Computed properties of Ti3Bi (I4/mcm)

The starting structure is a guess, made by putting other elements into another crystal's structure, and relaxing or resizing it with learned potentials.

We optimised the atoms and lattice with plane-wave r2SCAN in our DFT code, keeping the symmetry. We then ran the hybrid HSE06 (our DFT code) on the result. For comparison we relaxed it with PBEsol (our DFT code) and the machine-learned potential PET-OMAD-S.

Computing times, on virtual CPUs of a shared AMD EPYC server
Method | k-points | One run
r2SCAN (our DFT code) | 6×6×6 | 1.8 min on 1 CPU
r2SCAN (VASP) | 6×6×6 | not given
PBEsol (our DFT code) | 6×6×6 | 81 s on 2 CPUs
r2SCAN+D3(BJ)+SOC (our DFT code) | 6×6×6 | 1.8 min on 4 CPUs
HSE06 (our DFT code) | 6×6×6 | 51 s on 16 CPUs
PET-OMAD-S | n/a | under 1 s on 1 CPU
One run is the wall time to compute the 16-atom cell from scratch, at fixed geometry with those k-points, plus any analysis of its bands, orbitals and charges, which differs between methods.

HSE06 tends to make a metal's bands too wide and its moments too large, so a GGA is often nearer to measurement. The density of states is a broadened average over interpolated bands, and can be 20% or more from the value at the Fermi level itself.

data_Ti3Bi
_symmetry_space_group_name_H-M 'I4/mcm'
_symmetry_Int_Tables_number 140
_cell_length_a 10.749
_cell_length_b 10.749
_cell_length_c 5.31
_cell_angle_alpha 90
_cell_angle_beta 90
_cell_angle_gamma 90
loop_
_atom_site_label
_atom_site_fract_x
_atom_site_fract_y
_atom_site_fract_z
Ti1 0 0 0.25
Ti2 0 0.5 0.25
Ti3 0.074 0.2094 0
Bi1 0.337 0.163 0

Property | r2SCAN | HSE06 | PBEsol | PET-OMAD-S
Formation energy (eV/atom) | −0.137 | n/a | −0.149 | −0.160
Volume per atom (Å³) | 19.17 | n/a | 18.60 | 18.58
Bulk modulus (GPa) | n/a | n/a | 105 | 95
Density of states within 0.4 eV of E_F (states/eV per atom) | 1.00 | 0.71 | 1.06 | n/a
Shear modulus (GPa) | n/a | n/a | 49 | 44
Debye temperature from elasticity (K) | n/a | n/a | 313 | 296
Highest phonon at Γ (cm⁻¹) | n/a | n/a | 322 | 333

It has no band gap in r2SCAN, and the states at the Fermi level are mainly Ti d. It has none in HSE06 either.

At 0 K, PBEsol finds no imaginary vibration at the zone centre.